Relaxed surfaces of PdAuPb (Cmcm)

Miller indices refer to the conventional cell with roughly a = 4.5 Å, b = 9.7 Å, c = 5.7 Å. A slab's termination, or an adsorbate's site, needn't be the most stable one. Unless it was free, the lattice is the bulk crystal's, which may come from another functional.

A (130) slab with C added as an adsorbate (6 Au, 1 C, 6 Pb and 6 Pd atoms), relaxed in r2SCAN with the first 10 atoms held:
19
Lattice="5.6127 0 0 0 8.2351 0 0 0 20.6095" pbc="T T F"
Pb 4.21 1.826 6.29
Au 0.008 7.137 6.317
Au 2.799 7.137 6.317
Pd 4.21 4.717 6.376
Pb 1.403 4.337 6.727
Pd 1.403 1.277 6.921
Pd 4.21 0.123 8.557
Pb 4.21 5.505 9.011
Au 0 2.501 9.055
Au 2.806 2.501 9.055
Pb 1.404 7.558 8.982
Pd 1.369 4.641 10.072
Pd 4.108 3.869 11.242
Pd 0.887 0.807 11.309
Pb 3.708 0.946 11.45
Au 5.095 6.55 11.7
C 2.421 4.644 11.82
Au 2.248 6.665 11.927
Pb 0.815 3.256 12.742

A (130) slab with C added as an adsorbate (6 Au, 1 C, 6 Pb and 6 Pd atoms), relaxed in r2SCAN with the first 10 atoms held:
19
Lattice="5.6127 0 0 0 8.2351 0 0 0 20.6095" pbc="T T F"
Pb 4.21 1.826 6.29
Au 0.008 7.137 6.317
Au 2.799 7.137 6.317
Pd 4.21 4.717 6.376
Pb 1.403 4.337 6.727
Pd 1.403 1.277 6.921
Pd 4.21 0.123 8.557
Pb 4.21 5.505 9.011
Au 0 2.501 9.055
Au 2.806 2.501 9.055
Pb 1.391 7.602 8.947
Pd 1.41 4.842 9.643
C 5.477 2.343 11.202
Pd 4.025 3.726 11.278
Pd 0.628 0.489 11.419
Pb 3.486 0.743 11.428
Au 5.462 6.101 11.822
Au 2.683 6.226 11.779
Pb 1.403 3.633 12.479

A (130) slab with CH3 added as an adsorbate (6 Au, 1 C, 3 H, 6 Pb and 6 Pd atoms), relaxed in r2SCAN with the first 10 atoms held:
22
Lattice="5.6127 0 0 0 8.2351 0 0 0 20.6095" pbc="T T F"
Pb 4.21 1.826 6.29
Au 0.008 7.137 6.317
Au 2.799 7.137 6.317
Pd 4.21 4.717 6.376
Pb 1.403 4.337 6.727
Pd 1.403 1.277 6.921
Pd 4.21 0.123 8.557
Pb 4.21 5.505 9.011
Au 0 2.501 9.055
Au 2.806 2.501 9.055
Pb 1.403 7.737 9.075
Pd 1.404 4.9 9.527
Pd 4.21 3.702 11.191
Pb 4.212 0.757 11.341
Au 2.824 6.062 11.77
Au 5.6 6.061 11.769
Pd 1.407 0.222 11.878
Pb 1.403 3.173 11.854
C 1.419 0.469 13.949
H 0.535 1.017 14.271
H 2.324 0.987 14.262
H 1.404 7.69 14.346

A (130) slab with CH3 added as an adsorbate (6 Au, 1 C, 3 H, 6 Pb and 6 Pd atoms), relaxed in r2SCAN with the first 10 atoms held:
22
Lattice="5.6127 0 0 0 8.2351 0 0 0 20.6095" pbc="T T F"
Pb 4.21 1.826 6.29
Au 0.008 7.137 6.317
Au 2.799 7.137 6.317
Pd 4.21 4.717 6.376
Pb 1.403 4.337 6.727
Pd 1.403 1.277 6.921
Pd 4.21 0.123 8.557
Pb 4.21 5.505 9.011
Au 0 2.501 9.055
Au 2.806 2.501 9.055
Pb 1.423 7.719 9.125
Pd 1.461 4.883 9.673
Pd 4.174 3.724 11.181
Pb 4.155 0.742 11.333
Au 5.413 6.159 11.691
Pd 1.335 0.231 11.769
Pb 1.342 3.066 11.826
Au 2.589 5.937 12.089
C 2.841 6.63 14.06
H 3.818 7.091 14.183
H 2.05 7.331 14.321
H 2.766 5.73 14.669

A (130) slab (6 Au, 6 Pb and 6 Pd atoms), relaxed in r2SCAN with the first 10 atoms held:
18
Lattice="5.6127 0 0 0 8.2351 0 0 0 20.6095" pbc="T T F"
Pb 4.21 1.826 6.29
Au 0.008 7.137 6.317
Au 2.799 7.137 6.317
Pd 4.21 4.717 6.376
Pb 1.403 4.337 6.727
Pd 1.403 1.277 6.921
Pd 4.21 0.123 8.557
Pb 4.21 5.505 9.011
Au 0 2.501 9.055
Au 2.806 2.501 9.055
Pb 1.403 7.732 9.12
Pd 1.403 4.878 9.562
Pd 4.209 3.722 11.174
Pb 4.209 0.654 11.399
Pd 1.403 0.24 11.764
Pb 1.403 3.129 11.81
Au 2.816 6.076 11.807
Au 5.603 6.075 11.807
